Relaxed structures from a DFT study of these cases:
- bulk polar (Pca21) Hf0.5Zr0.5O2; ordered alloy, stress-free
- bulk fcc Rh; stress-free
- a shorted capacitor of polar (Pca21) Hf0.5Zr0.5O2 (111) between Rh(111) electrodes; 6 cation planes thick, ordered alloy, fcc Rh strained to fit the film, abrupt single-domain model

They can include metastable forms, forms that only their symmetry keeps from distorting, and reference structures, such as a clean host or a free molecule. Many lattices were held, and may come from another functional. Learned potentials proposed many of the starting structures, and made any amorphous part.

A periodic stack of film and electrode (12 Hf, 47 O, 35 Rh and 12 Zr atoms), relaxed in r2SCAN+rVV10 with its third lattice vector free:
106
Lattice="-3.4862 6.227 0 -7.2698 0 0 1.0873 -2.8593 28.8361" pbc="T T T"
Hf -7.274 0.226 0.078
O -3.532 2.006 0.656
O -6.952 2.334 0.702
O -8.547 5.422 0.81
O -5.478 5.798 0.889
O -5.082 3.491 2.028
O -8.921 3.218 2.067
O -7.217 0.22 2.168
Zr -6.722 2.333 2.71
O -5.018 1.094 2.761
Hf -3.423 2.418 2.823
Zr -8.856 5.321 2.871
Hf -5.108 5.391 2.916
O -7.007 4.372 3.325
O -2.106 1.048 3.613
O -3.332 4.475 3.653
O -4.23 2.424 4.733
O -6.939 2.115 4.856
O -8.398 5.709 4.934
O -5.391 5.238 5.093
O -9.09 3.191 5.595
Hf -7.184 4.144 5.622
Zr -1.591 1.118 5.777
Zr -3.683 4.123 5.825
Hf -5.33 1.184 5.977
O -7.137 -0.026 6.32
O -3.37 0.837 6.728
O -5.437 3.275 6.72
O -7.75 4.549 7.519
O -8.26 1.66 7.79
O -3.202 4.166 7.916
O -5.511 1.135 8.082
O -5.344 5.333 8.539
Hf -7.209 -0.024 8.589
Zr -3.675 0.01 8.715
Zr -5.068 3.215 8.816
Hf -8.812 3.284 8.891
O -3.321 2.036 9.302
O -5.411 -0.864 9.632
O -6.876 3.045 9.708
O -0.51 0.465 10.465
O -4.424 3.825 10.72
O -3.203 0.011 10.868
O -8.993 3.258 11.031
O -5.349 1.221 11.455
Hf -3.403 2.069 11.514
Zr -5.048 -0.912 11.746
Zr -7.178 2.121 11.653
Hf -1.529 -0.836 11.884
O -6.765 4.138 12.301
O -1.667 1.26 12.594
O -6.849 -0.969 12.676
O -4.089 2.732 13.266
O -4.33 -0.268 13.662
O -6.755 2.106 13.787
O -1.7 -0.809 14.047
O -8.782 3.454 14.342
Hf -6.893 4.196 14.483
Zr -3.393 4.189 14.647
Zr -1.222 1.208 14.702
Hf -5.048 1.295 14.69
O -6.682 0.033 15.239
O -3.122 1.628 15.337
O -5.214 3.311 15.392
Rh -6.03 0.392 17.247
Rh -3.97 -1.357 17.297
Rh -3.337 1.333 17.339
Rh -1.341 -0.442 17.403
Rh -8.019 2.245 17.351
Rh -5.419 3.135 17.386
Rh -2.768 4.015 17.428
Rh -4.458 0.163 19.438
Rh -2.433 -1.626 19.507
Rh -7.06 -0.732 19.549
Rh -1.813 1.055 19.524
Rh -6.468 1.922 19.483
Rh -3.863 2.812 19.499
Rh -8.49 3.733 19.555
Rh -4.927 1.648 21.647
Rh -0.866 -1.898 21.682
Rh -5.518 -1.024 21.694
Rh -2.886 -0.116 21.68
Rh -7.543 0.763 21.696
Rh -2.3 2.538 21.681
Rh -6.952 3.421 21.688
Rh -3.952 -1.302 23.796
Rh -3.361 1.386 23.807
Rh -5.405 3.128 23.824
Rh 0.734 -2.196 23.865
Rh -1.321 -0.357 23.866
Rh -6.021 0.446 23.852
Rh -7.993 2.265 23.94
Rh -2.402 -1.571 25.926
Rh -4.379 0.222 25.918
Rh -3.841 2.842 25.943
Rh -7.107 -0.75 26.038
Rh -4.966 -2.415 26.052
Rh -6.434 1.925 26.061
Rh -1.831 1.097 26.151
O -4.446 -1.831 28.02
O -0.326 -1.432 28.02
O -5.929 1.434 28.039
Zr -2.419 -2.66 28.444
O -2.295 1.528 28.438
Zr -4.084 0.227 28.559
Hf -7.686 0.557 28.828
